Relaxed structures from a DFT study of gaseous GeCl2(SMe2); name: dichloro(dimethyl sulfide)germanium

They can include metastable forms and fragments. An ion may have rearranged or come apart. Learned potentials proposed many of the starting structures.

The neutral form of GeCl2(SMe2) (2 C, 2 Cl, 1 Ge, 6 H and 1 S atoms, singlet), relaxed in ωB97X-D3(BJ):
12
pbc="F F F"
Ge -1.01 -2.086 -0.627
Cl -1.33 -2.564 1.524
Cl 1.228 -2.18 -0.66
C -0.01 1.026 -1.376
S -0.961 0.365 -0.005
C 0.233 0.482 1.327
H 0.19 2.084 -1.205
H 0.919 0.466 -1.484
H -0.614 0.915 -2.277
H 1.133 -0.071 1.063
H -0.23 0.031 2.204
H 0.452 1.533 1.516

The cation of GeCl2(SMe2) (2 C, 2 Cl, 1 Ge, 6 H and 1 S atoms, charge +1, doublet), relaxed in ωB97X-D3(BJ):
12
pbc="F F F"
Ge -0.842 -1.943 -0.422
Cl -1.52 -2.728 1.412
Cl 1.215 -2.33 -0.74
C -0.021 1.017 -1.404
S -0.931 0.363 0.003
C 0.261 0.509 1.347
H 0.125 2.082 -1.225
H 0.935 0.506 -1.514
H -0.642 0.881 -2.29
H 1.207 0.047 1.07
H -0.174 0.022 2.218
H 0.387 1.574 1.544

The anion of GeCl2(SMe2) (2 C, 2 Cl, 1 Ge, 6 H and 1 S atoms, charge -1, doublet), relaxed in ωB97X-D3(BJ):
12
pbc="F F F"
Ge -3.064 -1.196 0.615
Cl -1.207 -2.563 0.388
Cl -2.603 0.221 -1.16
C 0.328 0.848 1.231
S 1.783 1.001 0.177
C 1.24 -0.038 -1.19
H 0.51 1.443 2.128
H -0.558 1.219 0.716
H 0.162 -0.193 1.507
H 2.04 -0.044 -1.933
H 1.045 -1.054 -0.846
H 0.325 0.357 -1.632

The neutral form of GeCl(SMe2) (2 C, 1 Cl, 1 Ge, 6 H and 1 S atoms, doublet), relaxed in ωB97X-D3(BJ):
11
pbc="F F F"
Ge -0.839 -1.987 1.484
Cl -2.457 -0.488 1.023
C 0.04 -0.443 -1.407
S 0.812 -0.694 0.195
C 0.703 0.971 0.861
H 0.016 -1.411 -1.907
H -0.976 -0.076 -1.266
H 0.635 0.259 -1.992
H 1.118 0.942 1.868
H -0.342 1.277 0.901
H 1.289 1.65 0.24

The cation of GeCl(SMe2) (2 C, 1 Cl, 1 Ge, 6 H and 1 S atoms, charge +1, singlet), relaxed in ωB97X-D3(BJ):
11
pbc="F F F"
Ge 1 0.147 -2.282
Cl -0.407 1.619 -2.872
C -1.141 0.691 0.331
S 0.637 0.545 0.085
C 1.021 -1.071 0.784
H -1.453 1.63 -0.121
H -1.669 -0.147 -0.122
H -1.32 0.724 1.405
H 0.385 -1.845 0.356
H 0.876 -1.015 1.862
H 2.07 -1.279 0.575

The anion of GeCl(SMe2) (2 C, 1 Cl, 1 Ge, 6 H and 1 S atoms, charge -1, triplet), relaxed in ωB97X-D3(BJ):
11
pbc="F F F"
Ge -2.892 -1.4 0.429
Cl -2.462 0.023 -1.384
C 1.025 -0.927 -0.616
S 1.726 0.353 0.439
C 0.213 1.244 0.84
H 1.839 -1.592 -0.911
H 0.262 -1.492 -0.076
H 0.563 -0.491 -1.501
H 0.478 2.046 1.531
H -0.511 0.575 1.309
H -0.241 1.662 -0.059
